Relaxed structures: amorphous Zr61Y29Al10

A learned potential made each cell by melting and quenching, and DFT then relaxed it at 0 K.

A cell of the glass, with its volume free (Al10Y28Zr60), relaxed in r2SCAN:
98
Lattice="13.5016 0 0 0 13.5016 0 0 0 13.5016" pbc="T T T"
Zr 10.8 4.204 0.091
Zr 5.364 1.415 0.176
Zr 8.546 6.46 0.194
Zr 2.44 0.587 0.258
Y 6.054 4.62 0.283
Zr 5.427 11.677 0.386
Zr 11.295 7.473 0.525
Zr 8.343 2.115 0.787
Zr 13.405 2.875 0.89
Y 8.117 10.067 1.219
Y 2.887 7.73 1.409
Y 11.594 10.635 1.366
Zr 9.871 13.242 1.804
Al 1.155 5.202 2.09
Y 2.059 11.117 2.08
Y 6.302 7.025 2.507
Al 10.836 2.429 2.57
Zr 7.032 12.723 2.553
Y 13.284 0.248 2.698
Al 3.778 5.158 2.736
Zr 11.893 5.152 2.731
Zr 5.185 10.114 2.725
Zr 2.396 2.522 2.878
Zr 5.556 2.761 2.866
Y 8.517 4.637 2.979
Zr 4.264 13.475 2.974
Y 13.457 7.976 3.2
Y 9.944 7.957 3.365
Zr 8.258 1.426 3.997
Zr 9.643 11.785 4.075
Zr 13.181 3.076 4.555
Zr 7.329 9.317 4.621
Y 4.256 7.65 4.754
Al 1.984 9.622 4.85
Al 11.049 0.843 4.929
Y 12.675 10.949 4.884
Zr 2.02 12.799 4.865
Zr 1.587 5.6 4.998
Zr 5.336 1.272 5.517
Y 4.695 4.43 5.511
Zr 11.996 6.217 5.489
Zr 10.304 3.723 5.577
Y 4.516 11.198 5.62
Zr 2.194 2.271 5.822
Al 7.454 3.564 5.833
Y 7.347 12.277 5.869
Y 8.34 6.505 6.067
Zr 10.144 9.349 6.248
Zr 13.473 0.118 6.55
Zr 8.83 1.379 6.989
Zr 0.345 7.94 6.956
Zr 10.443 12.349 7.129
Zr 3.355 8.809 7.382
Zr 1.449 11.119 7.433
Zr 0.242 4.468 7.45
Zr 11.816 2.093 7.602
Zr 5.782 6.074 7.758
Y 3.711 0.034 7.906
Y 6.789 9.363 7.856
Al 6.158 2.594 8.003
Zr 3.373 3.292 8.22
Zr 2.654 6.159 8.171
Zr 12.242 10.211 8.311
Y 10.832 6.836 8.431
Zr 8.737 3.919 8.603
Al 1.091 1.685 8.838
Y 7.026 12.849 9.036
Zr 9.533 10.17 9.302
Zr 12.477 13.156 9.375
Zr 4.056 10.729 9.556
Al 0.171 6.491 9.73
Zr 4.651 7.799 9.835
Zr 1.396 9.188 9.762
Y 7.879 6.954 10.14
Y 9.733 1.144 10.247
Y 11.853 3.838 10.414
Zr 1.664 12.34 10.417
Zr 1.653 4.172 10.486
Y 5.153 4.692 10.511
Zr 3.477 1.732 10.774
Zr 6.592 1.943 10.869
Zr 11.946 8.564 10.974
Zr 6.913 10.461 11.145
Zr 4.803 12.868 11.533
Zr 0.175 1.516 11.588
Al 10.515 6.222 11.576
Zr 8.64 3.963 11.653
Zr 2.539 6.925 11.68
Y 10.867 11.643 11.766
Zr 9.345 8.887 12.121
Zr 3.171 10.168 12.407
Zr 7.93 13.01 12.642
Y 5.706 8.044 12.833
Zr 13.453 5.931 12.856
Y 0.507 9.275 13.013
Zr 0.128 12.54 13.125
Zr 11.105 1.117 13.172
Y 2.864 3.945 13.436

A cell of the glass, with its volume free (Al10Y30Zr62), relaxed in r2SCAN:
102
Lattice="13.6881 0 0 0 13.6881 0 0 0 13.6881" pbc="T T T"
Zr 2.622 0.116 0.045
Y 8.46 1.485 0.153
Zr 4.127 7.765 0.269
Y 4.525 11.021 0.266
Al 13.509 0.865 0.479
Y 11.212 3.133 0.475
Zr 5.216 1.754 0.866
Zr 5.395 5.008 0.868
Zr 7.216 7.639 1.059
Y 12.467 8.255 1.244
Al 1.873 11.335 1.436
Zr 12.759 11.477 1.483
Zr 10.905 0.025 1.619
Zr 13.265 5.153 1.757
Y 7.108 12.573 1.771
Zr 10.054 6.655 1.877
Zr 1.77 8.385 1.937
Zr 2.143 2.3 2.013
Zr 2.505 5.404 1.958
Y 9.515 10.031 2.094
Y 7.761 4.395 2.498
Zr 3.974 13.322 2.942
Zr 6.279 9.63 2.974
Zr 12.844 2.112 3.13
Zr 9.817 2.179 3.144
Zr 0.839 13.429 3.149
Zr 4.645 7.042 3.213
Zr 6.631 1.425 3.425
Zr 3.485 10.254 3.739
Zr 0.491 10.463 3.852
Y 4.533 3.743 3.977
Zr 7.634 7.154 4.015
Y 11.212 4.803 4.307
Zr 11.737 12.435 4.268
Y 0.401 6.818 4.449
Y 11.377 8.916 4.563
Y 8.658 13.161 4.708
Al 2.507 1.299 4.856
Zr 5.747 11.811 5.104
Zr 8.208 3.318 5.402
Zr 8.431 9.912 5.37
Y 0.946 3.663 5.461
Al 3.346 6.086 5.604
Zr 5.495 8.597 5.646
Zr 10.972 1.963 5.969
Y 5.31 1.276 6.176
Y 2.524 12.279 6.188
Zr 13.545 0.506 6.319
Y 2.127 8.746 6.353
Zr 6.224 5.444 6.452
Y 9.47 6.55 6.521
Zr 13.118 10.922 6.701
Al 3.664 4.001 7.106
Zr 10.682 12.565 7.129
Zr 7.623 11.501 7.544
Zr 8.234 0.954 7.693
Zr 12.09 4.557 7.668
Y 12.605 7.654 7.68
Zr 1.432 5.829 7.757
Zr 10.392 9.788 7.994
Zr 2.59 1.439 8.097
Y 4.424 10.344 8.128
Zr 9.311 3.789 8.197
Y 7.3 8.278 8.301
Zr 4.46 6.662 8.615
Zr 0.035 2.646 8.737
Zr 0.414 13.129 8.795
Zr 11.108 1.188 8.934
Zr 5.389 13.444 8.864
Y 5.682 2.89 9.01
Y 0.916 9.991 9.295
Zr 7.16 5.29 9.703
Y 10.178 6.574 10.042
Zr 11.838 11.703 10.014
Zr 9.072 12.809 9.998
Y 2.453 4.112 10.193
Zr 6.499 10.998 10.191
Al 13.43 5.738 10.268
Zr 2.196 7.403 10.328
Zr 8.711 2.204 10.618
Zr 9.334 9.807 10.623
Zr 11.538 3.663 10.84
Y 3.138 12.153 10.834
Al 3.866 1.416 11.12
Zr 4.576 9.005 11.182
Zr 0.868 1.151 11.289
Zr 4.654 5.853 11.627
Y 12.503 8.778 11.593
Y 7.226 7.543 11.722
Zr 11.506 0.701 11.903
Y 6.34 13.568 12.011
Al 6.064 3.187 12.081
Zr 0.162 12.171 12.377
Zr 1.827 9.561 12.682
Y 8.657 4.877 12.781
Zr 0.315 3.601 12.887
Al 11.864 5.9 12.887
Y 10.321 11.609 12.9
Zr 1.245 6.508 13.033
Zr 7.325 10.31 12.976
Zr 3.259 3.502 13.102
Al 9.81 8.243 13.127

A cell of the glass, with its volume free (Al10Y28Zr60), relaxed in r2SCAN:
98
Lattice="13.5141 0 0 0 13.5141 0 0 0 13.5141" pbc="T T T"
Zr 2.062 11.991 0.092
Y 4.359 4.358 0.301
Y 4.798 9.781 0.291
Zr 7.037 12.733 0.628
Zr 10.291 3.323 1.055
Zr 10.788 6.102 1.142
Zr 12.04 9.077 1.094
Zr 12.582 12.051 1.227
Zr 9.934 0.484 1.303
Zr 4.337 0.965 1.31
Al 12.846 1.587 1.419
Zr 7.508 2.349 1.412
Zr 0.447 5.646 1.365
Y 6.172 6.939 1.875
Zr 9.615 11.24 1.876
Al 8.373 4.911 2.537
Y 1.395 9.954 2.539
Y 2.131 3.134 2.601
Zr 2.906 6.725 2.583
Zr 4.139 11.833 2.569
Zr 1.491 13.487 2.573
Zr 6.899 10.43 2.682
Y 9.213 8.2 2.76
Al 4.503 9.017 3.405
Zr 6.761 13.482 3.386
Y 12.4 3.745 3.526
Y 5.431 3.554 3.569
Zr 12.78 7.474 3.616
Zr 11.805 10.334 3.828
Y 11.934 0.189 4.097
Al 3.786 0.745 4.354
Y 9.088 2.44 4.399
Zr 10.334 5.811 4.483
Y 1.31 5.394 5.005
Y 8.713 11.352 5.118
Zr 6.904 8.357 5.206
Zr 0.999 1.789 5.31
Zr 7.57 5.298 5.296
Y 1.387 12.085 5.422
Y 2.437 8.818 5.488
Y 4.554 6.199 5.583
Y 5.096 11.392 5.621
Al 3.444 3.268 5.938
Zr 6.175 1.248 6.104
Zr 12.77 9.121 6.244
Al 10.108 0.171 6.52
Zr 11.652 2.765 6.517
Zr 9.77 8.13 6.512
Zr 12.263 6.081 6.908
Zr 9.69 4.949 7.331
Zr 5.932 3.763 7.566
Zr 10.63 11.007 7.561
Y 3.135 0.966 7.745
Zr 8.65 2.198 7.748
Zr 0.911 3.441 7.711
Zr 1.144 7.154 7.766
Zr 7.337 9.733 7.848
Y 13.002 0.225 7.874
Zr 7.054 6.631 8.039
Zr 7.659 12.587 7.951
Y 1.274 10.368 8.41
Y 4.393 8.438 8.454
Y 3.219 5.089 8.816
Y 4.55 11.775 8.824
Zr 10.17 0.016 9.419
Zr 9.996 6.924 9.364
Zr 12.314 8.588 9.35
Zr 6.281 1.37 9.492
Zr 11.122 3.155 9.553
Zr 8.191 4.231 9.868
Zr 12.922 5.464 9.865
Al 12.091 11.476 9.982
Zr 9.323 9.978 10.173
Zr 0.566 2.545 10.47
Al 1.436 7.626 10.589
Y 1.439 12.817 10.58
Zr 3.626 2.419 10.795
Zr 5.747 4.508 10.783
Al 6.064 9.998 10.794
Zr 7.724 12.472 11.089
Y 7.544 7.362 11.254
Zr 2.919 10.05 11.261
Y 4.391 7.153 11.75
Al 10.397 5.198 11.78
Y 9.137 1.892 11.917
Y 4.638 12.837 11.895
Zr 1.812 4.937 11.997
Y 12.231 0.509 12.123
Zr 13.441 10.066 12.14
Zr 10.477 8.315 12.228
Zr 6.068 2.004 12.494
Zr 12.854 6.862 12.526
Zr 10.406 11.577 12.539
Zr 12.683 3.68 12.797
Zr 1.738 1.769 13.158
Zr 7.862 4.873 13.208
Zr 7.98 9.815 13.261
Zr 2.02 7.98 13.484

A cell of the glass, with its volume free (Al10Y30Zr62), relaxed in r2SCAN:
102
Lattice="13.6913 0 0 0 13.6913 0 0 0 13.6913" pbc="T T T"
Zr 13.594 3.21 0.123
Zr 10.548 4.357 0.199
Zr 2.763 4.718 0.421
Zr 6.681 11.925 0.484
Y 3.487 12.976 0.714
Al 1.856 10.526 0.814
Al 5.347 6.377 0.974
Zr 10.768 12.551 0.993
Y 5.133 2.106 1.509
Y 4.811 9.652 1.522
Y 8.036 8.015 1.714
Zr 8.086 0.335 1.764
Zr 7.705 4.638 1.796
Zr 0.352 8.4 1.796
Zr 10.868 9.513 1.974
Zr 12.868 0.899 2.345
Zr 1.842 2.378 2.256
Zr 0.699 5.554 2.252
Zr 10.046 2.223 2.593
Y 11.19 6.436 2.561
Zr 13.364 11.267 2.642
Zr 3.181 7.319 2.959
Zr 4.313 4.51 3.118
Zr 8.583 11.203 3.208
Zr 12.73 3.645 3.3
Y 5.539 12.841 3.515
Zr 2.13 13.067 3.585
Zr 6.953 2.517 3.944
Zr 6.197 6.477 3.876
Zr 2.411 10.161 3.861
Zr 11.255 12.904 4.055
Al 8.74 0.419 4.637
Y 9.302 4.518 4.714
Al 1.59 4.42 4.844
Y 0.371 7.749 4.854
Y 5.74 9.413 4.866
Zr 0.56 1.377 5.027
Y 3.646 1.938 4.952
Y 8.872 7.828 5.016
Y 11.223 9.896 5.182
Zr 11.331 1.96 5.519
Zr 3.868 6.163 5.734
Zr 6.338 4.285 5.93
Y 0.225 11.783 5.962
Y 12.123 5.362 6.126
Y 7.279 12.062 6.233
Zr 3.51 11.835 6.298
Zr 3.097 8.836 6.69
Zr 10.367 13.065 6.847
Y 5.853 1.17 6.924
Zr 8.738 2.096 7.136
Zr 6.606 6.954 7.126
Al 12.925 0.624 7.636
Y 0.491 3.276 7.587
Zr 8.688 9.688 7.579
Y 3.515 3.875 7.717
Al 9.047 5.248 7.68
Zr 1.611 6.495 7.651
Zr 2.3 0.461 7.845
Zr 10.718 7.74 7.927
Zr 0.188 9.13 7.943
Zr 11.179 3.305 8.43
Zr 11.408 10.781 8.428
Y 5.91 9.834 8.711
Al 4.897 12.724 8.714
Y 6.584 4.2 9.103
Zr 2.788 10.331 9.243
Zr 8.68 12.243 9.237
Zr 13.169 5.875 9.306
Zr 0.198 12.182 9.255
Zr 7.834 7.142 9.611
Y 4.349 6.94 9.69
Zr 10.873 0.552 9.775
Zr 7 0.832 9.819
Zr 4.231 1.868 9.907
Al 1.4 7.806 10.315
Zr 10.478 6.013 10.398
Y 0.371 1.454 10.54
Zr 9.374 9.49 10.504
Zr 12.288 8.731 10.609
Y 9.035 3.012 10.779
Y 2.025 4.569 10.898
Y 2.991 13.079 10.983
Zr 6.352 11.797 11.223
Zr 12.033 3.761 11.327
Zr 11.444 11.881 11.403
Zr 0.989 10.466 11.7
Zr 8.686 13.468 12.243
Y 5.416 4.24 12.314
Y 6.444 8.492 12.324
Zr 3.909 10.519 12.271
Zr 5.849 0.827 12.549
Zr 8.143 5.673 12.516
Al 2.812 2.02 12.834
Y 13.264 6.464 12.845
Zr 10.225 7.686 13.038
Y 2.771 7.736 13.128
Zr 10.995 1.473 13.183
Zr 9.129 10.504 13.361
Y 0.244 13.303 13.434
Zr 12.372 10.036 13.45
Al 8.096 2.555 13.581

A cell of the glass, with its volume free (Al10Y28Zr60), relaxed in r2SCAN:
98
Lattice="13.5121 0 0 0 13.5121 0 0 0 13.5121" pbc="T T T"
Zr 7.294 9.843 0.105
Zr 13.379 4.795 0.182
Al 11.087 6.682 0.448
Y 3.694 3.594 0.53
Y 10.945 12.838 0.483
Zr 5.003 7.573 0.708
Zr 2.267 6.445 1.11
Zr 6.129 12.796 1.22
Y 11.605 2.536 1.271
Y 3.896 10.707 1.344
Zr 8.523 1.377 1.505
Zr 0.537 9.363 1.469
Y 8.182 7.314 1.941
Zr 2.974 0.786 1.954
Al 0.097 0.436 2.111
Zr 7.554 4.175 2.152
Al 5.709 1.944 2.428
Zr 1.08 3.246 2.566
Zr 13.346 6.583 2.667
Zr 11.004 8.801 2.651
Y 8.744 11.315 2.741
Zr 10.527 5.254 2.914
Zr 4.975 5.357 2.998
Zr 12.318 11.441 2.966
Zr 2.859 8.111 3.414
Y 5.946 9.137 3.611
Zr 11.076 0.299 3.787
Y 1.868 11.804 3.792
Al 2.191 5.383 4.111
Zr 9.662 2.921 4.294
Y 4.999 12.798 4.28
Zr 3.635 2.587 4.439
Zr 7.917 0.562 4.476
Zr 0.057 9.203 4.598
Zr 7.792 5.903 4.722
Al 8.656 8.594 4.734
Zr 12.926 4.6 5.017
Y 0.681 1.283 5.088
Zr 6.429 3.258 5.055
Zr 11.16 7.131 5.061
Zr 10.691 10.362 5.353
Y 4.502 6.055 5.935
Zr 13.022 11.982 6.021
Y 3.559 9.978 6.07
Y 7.65 11.169 6.309
Zr 1.376 7.205 6.379
Zr 11.574 2.398 6.624
Zr 9.95 4.915 6.575
Zr 10.256 13.288 6.615
Zr 6.03 0.497 6.907
Y 2.025 4.109 7.037
Zr 8.424 2.368 7.182
Y 6.489 8.154 7.412
Y 2.74 13.367 7.414
Zr 9.485 7.695 7.502
Zr 12.377 8.39 7.541
Al 7.146 5.034 7.586
Zr 4.706 2.781 7.849
Zr 0.999 10.294 7.976
Y 12.56 5.163 8.26
Zr 10.853 10.919 8.307
Zr 5.38 11.191 8.583
Zr 0.167 2.182 8.843
Zr 13.122 12.878 8.874
Y 3.472 8.386 8.988
Zr 10.763 1.391 9.229
Y 8.145 13.12 9.193
Zr 4.802 5.437 9.312
Zr 9.518 4.229 9.605
Al 0.679 7.549 9.717
Al 7.671 6.492 9.837
Zr 6.976 2.866 9.898
Zr 5.134 0.235 10.063
Y 8.403 9.718 10.31
Zr 2.85 11.606 10.271
Zr 1.834 0.718 10.583
Y 1.448 4.543 10.634
Y 11.071 6.986 10.598
Y 12.994 10.236 10.77
Zr 4.19 2.868 10.935
Al 10.651 12.293 10.912
Zr 12.035 3.614 11.273
Zr 5.653 8.161 11.301
Al 12.507 0.692 11.476
Zr 9.526 1.502 11.774
Zr 3.354 6.341 11.837
Zr 5.429 11.234 11.835
Y 2.538 9.171 12.247
Zr 8.463 7.309 12.425
Y 6.264 5.017 12.473
Zr 8.037 12.641 12.485
Zr 3.66 0.145 12.719
Zr 0 7.362 12.668
Zr 6.351 1.691 12.839
Y 9.394 4.311 13.016
Y 10.724 9.663 13.091
Zr 0.962 2.068 13.175
Y 0.813 12.226 13.205

A cell of the glass, with its volume free (Al10Y30Zr62), relaxed in r2SCAN:
102
Lattice="13.6978 0 0 0 13.6978 0 0 0 13.6978" pbc="T T T"
Y 11.176 1.376 0.116
Zr 8.847 3.421 0.095
Y 12.99 4.269 0.297
Al 10.14 7.963 0.349
Al 10.657 12.171 0.544
Y 7.99 0.128 0.704
Zr 2.122 12.415 0.899
Y 4.71 6.205 1.041
Y 13.559 10.127 1.176
Zr 12.736 7.192 1.455
Zr 4.536 10.006 1.705
Zr 10.406 5.393 1.81
Y 5.814 2.417 1.908
Zr 12.991 13.223 1.986
Zr 2.095 7.901 2.124
Zr 7.448 7.985 2.109
Zr 2.693 1.668 2.154
Zr 1.753 4.733 2.247
Zr 7.382 11.059 2.414
Zr 4.605 13.014 2.435
Y 10.487 9.999 2.563
Zr 13.239 2.437 2.769
Zr 7.695 4.982 2.824
Zr 9.667 2.499 2.926
Zr 10.184 13.358 3.246
Zr 13.028 5.36 3.826
Y 2.235 10.798 3.754
Al 7.154 0.089 3.908
Y 4.45 4.714 3.94
Zr 13.382 8.517 4.035
Zr 4.608 8.042 4.194
Zr 1.364 0.052 4.402
Y 10.096 7.208 4.382
Zr 12.51 11.715 4.472
Zr 5.613 11.153 4.62
Al 1.969 6.401 4.715
Zr 4.382 1.07 4.933
Al 7.53 8.921 4.908
Zr 12.143 1.24 5.206
Zr 7.086 2.933 5.162
Y 8.957 11.528 5.203
Y 1.531 3.262 5.388
Y 10.568 4.086 5.622
Y 6.685 6.136 5.994
Zr 8.968 1.076 6.051
Y 2.029 8.861 6.456
Al 4.668 3.606 6.625
Zr 3.335 12.084 6.585
Y 11.566 9.329 6.697
Zr 0.372 11.428 6.814
Zr 5.32 9.337 6.89
Zr 6.227 12.911 6.927
Y 13.389 6.324 6.955
Zr 3.831 6.532 7.087
Zr 11.276 12.64 7.121
Zr 0.322 0.674 7.35
Zr 8.114 10.265 7.595
Zr 3.405 1.261 7.759
Zr 8.542 3.81 7.928
Y 9.062 7.282 7.993
Zr 13.179 3.421 8.132
Zr 10.895 1.662 8.241
Zr 6.44 1.834 8.444
Y 2.527 4.228 8.794
Zr 8.59 13.282 8.821
Zr 5.712 4.638 8.991
Al 1.854 12.717 9.026
Zr 11.012 5.052 9.129
Y 3.633 10.205 9.481
Y 1.6 7.436 9.64
Y 6.148 7.762 9.595
Zr 10.369 10.711 9.557
Zr 4.689 13.174 9.75
Zr 11.838 7.793 9.816
Zr 12.326 13.41 9.968
Y 0.105 10.476 10.111
Al 4.29 2.255 10.434
Y 1.301 1.53 10.49
Zr 8.333 5.375 10.535
Y 7.181 10.978 10.453
Zr 8.92 2.328 10.74
Zr 13.633 5.162 10.959
Zr 11.935 2.748 11.052
Zr 9.069 8.197 11.302
Zr 6.712 0.64 11.438
Y 3.973 6.242 11.492
Al 2.359 12.386 11.628
Zr 9.698 13.016 11.634
Y 6.081 3.711 12.327
Zr 10.829 5.684 12.311
Zr 13.226 7.902 12.299
Zr 11.195 10.105 12.355
Y 2.629 9.368 12.712
Zr 13.197 12.508 12.664
Y 2.786 3.595 12.917
Y 5.345 11.797 12.921
Zr 5.965 8.614 12.996
Zr 3.875 0.758 13.128
Zr 7.857 6.23 13.448
Al 1.581 6.324 13.403
Zr 8.393 10.333 13.468
Zr 0.682 1.366 13.622
